Relaxed structures: R-3m YOF(01-12) on Fm-3m LiBr(100)

3 cells of YOF(01-12) on 5 of LiBr(100), with [2-1-10] along [011]; the film is strained by +1.6% and −3.5% in the plane and +1.2% along its normal. The learned potential PET-MAD placed the film on the substrate, for up to three pairs of terminations. DFT then relaxed up to 6 Å on each side of the interface, with the rest of the substrate held and the rest of the film rigid, and the same atoms of each slab alone.

The interface (35 Br, 36 F, 35 Li, 36 O and 36 Y atoms), relaxed in r2SCAN+rVV10:
178
Lattice="3.8478 0 0 0 19.2389 0 0 0 50.4" pbc="T T F"
Br 1.925 1.92 6.911
Br 1.925 5.768 6.911
Br 1.925 9.615 6.911
Br 1.925 13.463 6.911
Br 1.925 17.311 6.911
Li 0.002 0.001 7.146
Li 0.002 3.849 7.146
Li 0.002 7.697 7.146
Li 0.002 11.545 7.146
Li 0.002 15.393 7.146
Li 1.936 1.931 9.625
Li 1.936 5.779 9.625
Li 1.936 9.627 9.625
Li 1.936 13.474 9.625
Li 1.936 17.322 9.625
Br 0.002 3.845 9.709
Br 0.002 7.692 9.709
Br 0.002 11.54 9.709
Br 0.002 15.388 9.709
Br 0.002 19.236 9.709
Li 0 0 12.392
Br 1.924 1.924 12.392
Li 0 3.848 12.392
Br 1.924 5.772 12.392
Li 0 7.696 12.392
Br 1.924 9.62 12.392
Li 0 11.543 12.392
Br 1.924 13.467 12.392
Li 0 15.391 12.392
Br 1.924 17.315 12.392
Br 0 0 15.112
Li 1.924 1.924 15.112
Br 0 3.848 15.112
Li 1.924 5.772 15.112
Br 0 7.696 15.112
Li 1.924 9.62 15.112
Br 0 11.543 15.112
Li 1.924 13.467 15.112
Br 0 15.391 15.112
Li 1.924 17.315 15.112
Li 0 0 17.833
Br 1.924 1.924 17.833
Li 0 3.848 17.833
Br 1.924 5.772 17.833
Li 0 7.696 17.833
Br 1.924 9.62 17.833
Li 0 11.543 17.833
Br 1.924 13.467 17.833
Li 0 15.391 17.833
Br 1.924 17.315 17.833
Li 1.922 5.695 20.369
Br 3.844 3.881 20.514
Br 3.84 7.663 20.536
Li 1.912 9.438 20.481
Li 1.911 13.619 20.532
Li 1.918 17.421 20.506
Br 3.84 -0.001 20.561
Li 1.914 1.926 20.562
Br 3.824 11.522 20.551
Br 3.837 15.402 20.674
Li 3.798 11.446 22.994
Br 1.859 2.075 23.349
Br 1.867 9.518 23.422
Br 1.868 13.248 23.551
Br 3.737 5.751 23.77
Li 1.813 4.332 24.103
Br 3.76 17.547 24.118
Li 3.78 0.881 24.23
Li 3.783 8.142 24.254
Li 3.777 14.874 24.291
F 1.826 4.448 25.979
O 3.766 1.339 26.114
O 3.768 7.971 26.13
F 1.836 11.009 26.173
O 3.767 14.329 26.16
F 1.839 17.297 26.466
Y 3.764 5.845 26.808
Y 1.84 2.24 26.924
Y 3.763 12.281 26.942
Y 3.763 18.548 26.932
Y 1.842 8.802 26.968
Y 1.841 15.162 27.077
F 3.757 3.628 27.589
O 1.84 6.623 27.666
F 3.762 10.08 27.708
O 1.84 0.224 27.796
O 1.84 13.051 27.807
F 3.763 16.363 27.817
O 1.836 2.577 29.201
F 3.763 5.602 29.221
O 1.838 8.955 29.214
F 3.762 12.011 29.307
O 1.838 15.361 29.315
F 3.762 18.405 29.322
Y 1.837 0.472 29.996
Y 1.838 6.86 29.962
Y 3.76 3.399 30.075
Y 3.762 9.802 30.108
Y 1.838 13.282 30.05
Y 3.762 16.224 30.146
F 1.838 4.696 30.796
O 3.761 7.705 30.845
F 1.838 11.067 30.817
F 1.838 17.517 30.836
O 3.76 1.324 30.856
O 3.761 14.112 30.896
F 1.836 0.259 32.42
O 3.76 3.624 32.376
F 1.836 6.672 32.42
O 3.76 10.037 32.376
F 1.836 13.085 32.42
O 3.76 16.45 32.376
Y 3.76 1.529 33.126
Y 3.76 7.942 33.126
Y 3.76 14.355 33.126
Y 1.837 4.456 33.247
Y 1.837 10.869 33.247
Y 1.837 17.282 33.247
F 3.76 5.728 33.948
F 3.76 12.141 33.948
F 3.76 18.554 33.948
O 1.835 2.362 33.995
O 1.835 8.775 33.995
O 1.835 15.188 33.995
O 1.837 4.664 35.509
O 1.837 11.077 35.509
O 1.837 17.49 35.509
F 3.76 1.299 35.552
F 3.76 7.712 35.552
F 3.76 14.125 35.552
Y 1.836 2.57 36.258
Y 1.836 8.983 36.258
Y 1.836 15.396 36.258
Y 3.761 5.497 36.379
Y 3.761 11.909 36.379
Y 3.761 18.323 36.379
F 1.836 0.355 37.081
O 3.759 3.403 37.127
F 1.836 6.768 37.081
O 3.759 9.816 37.127
F 1.836 13.181 37.081
O 3.759 16.229 37.127
O 3.76 5.723 38.637
O 3.76 12.136 38.637
O 3.76 18.549 38.637
F 1.837 2.36 38.688
F 1.837 8.773 38.688
F 1.837 15.186 38.688
Y 3.76 3.639 39.408
Y 3.76 10.052 39.408
Y 3.76 16.465 39.408
Y 1.837 0.152 39.502
Y 1.837 6.565 39.502
Y 1.837 12.978 39.502
F 3.763 1.428 40.211
F 3.763 7.841 40.211
F 3.763 14.254 40.211
O 1.836 4.481 40.286
O 1.836 10.894 40.286
O 1.836 17.307 40.286
O 1.839 0.427 41.732
O 1.839 6.84 41.732
O 1.839 13.253 41.732
F 3.759 3.402 41.814
F 3.759 9.815 41.814
F 3.759 16.228 41.814
Y 3.764 1.206 42.578
Y 1.837 4.723 42.556
Y 3.764 7.619 42.578
Y 1.837 11.136 42.556
Y 3.764 14.032 42.578
Y 1.837 17.549 42.556
O 3.763 5.602 43.331
O 3.763 12.015 43.331
O 3.763 18.428 43.331
F 1.833 2.495 43.48
F 1.833 8.908 43.48
F 1.833 15.321 43.48

The strained slab of R-3m YOF(01-12) alone (36 F, 36 O and 36 Y atoms), relaxed in r2SCAN+rVV10:
108
Lattice="3.8478 0 0 0 19.2389 0 0 0 30.72" pbc="T T F"
F 1.825 4.524 6.652
F 1.827 10.937 6.651
F 1.823 17.35 6.651
O 3.749 1.421 6.809
O 3.75 7.834 6.809
O 3.748 14.247 6.809
Y 1.825 2.3 7.572
Y 3.75 5.814 7.552
Y 1.826 8.713 7.572
Y 3.746 12.227 7.552
Y 1.823 15.126 7.572
Y 3.749 18.64 7.552
F 3.749 3.625 8.3
F 3.75 10.038 8.299
F 3.748 16.451 8.299
O 1.825 0.18 8.393
O 1.826 6.593 8.393
O 1.824 13.006 8.392
O 1.825 2.542 9.836
O 1.825 8.955 9.836
O 1.824 15.368 9.835
F 3.749 5.59 9.913
F 3.748 12.003 9.913
F 3.749 18.416 9.913
Y 1.825 0.456 10.622
Y 1.825 6.869 10.622
Y 1.824 13.282 10.622
Y 3.749 3.387 10.712
Y 3.749 9.8 10.711
Y 3.748 16.212 10.711
F 1.825 4.669 11.425
F 1.824 11.082 11.425
F 1.825 17.495 11.425
O 3.748 1.301 11.479
O 3.749 7.714 11.479
O 3.748 14.127 11.479
F 1.824 0.254 13.03
O 3.748 3.619 12.986
F 1.824 6.667 13.03
O 3.748 10.032 12.986
F 1.824 13.08 13.03
O 3.748 16.445 12.986
Y 3.747 1.525 13.735
Y 3.747 7.938 13.735
Y 3.747 14.351 13.735
Y 1.825 4.452 13.857
Y 1.825 10.865 13.857
Y 1.825 17.278 13.857
O 1.823 2.358 14.604
F 3.748 5.723 14.558
O 1.823 8.771 14.604
F 3.748 12.136 14.558
O 1.823 15.184 14.604
F 3.748 18.549 14.558
O 1.825 4.66 16.119
O 1.825 11.072 16.119
O 1.825 17.486 16.119
F 3.748 1.295 16.162
F 3.748 7.708 16.162
F 3.748 14.121 16.162
Y 1.823 2.565 16.868
Y 1.823 8.978 16.868
Y 1.823 15.391 16.868
Y 3.749 5.492 16.989
Y 3.749 11.905 16.989
Y 3.749 18.318 16.989
F 1.824 0.351 17.691
O 3.747 3.398 17.737
F 1.824 6.764 17.691
O 3.747 9.811 17.737
F 1.824 13.177 17.691
O 3.747 16.224 17.737
O 3.748 5.719 19.247
O 3.748 12.132 19.247
O 3.748 18.545 19.247
F 1.824 2.355 19.298
F 1.824 8.768 19.298
F 1.824 15.181 19.298
Y 3.747 3.635 20.017
Y 3.747 10.048 20.017
Y 3.747 16.461 20.017
Y 1.825 0.148 20.112
Y 1.825 6.561 20.112
Y 1.825 12.974 20.112
F 3.751 1.423 20.821
F 3.751 7.836 20.821
F 3.751 14.249 20.821
O 1.824 4.476 20.896
O 1.824 10.889 20.896
O 1.824 17.302 20.896
O 1.827 0.422 22.342
O 1.827 6.835 22.342
O 1.827 13.248 22.342
F 3.747 3.398 22.424
F 3.747 9.811 22.424
F 3.747 16.224 22.424
Y 3.752 1.201 23.188
Y 1.824 4.718 23.166
Y 3.752 7.614 23.188
Y 1.824 11.131 23.166
Y 3.752 14.027 23.188
Y 1.824 17.544 23.166
O 3.75 5.598 23.941
O 3.75 12.011 23.941
O 3.75 18.424 23.941
F 1.821 2.49 24.09
F 1.821 8.903 24.09
F 1.821 15.316 24.09
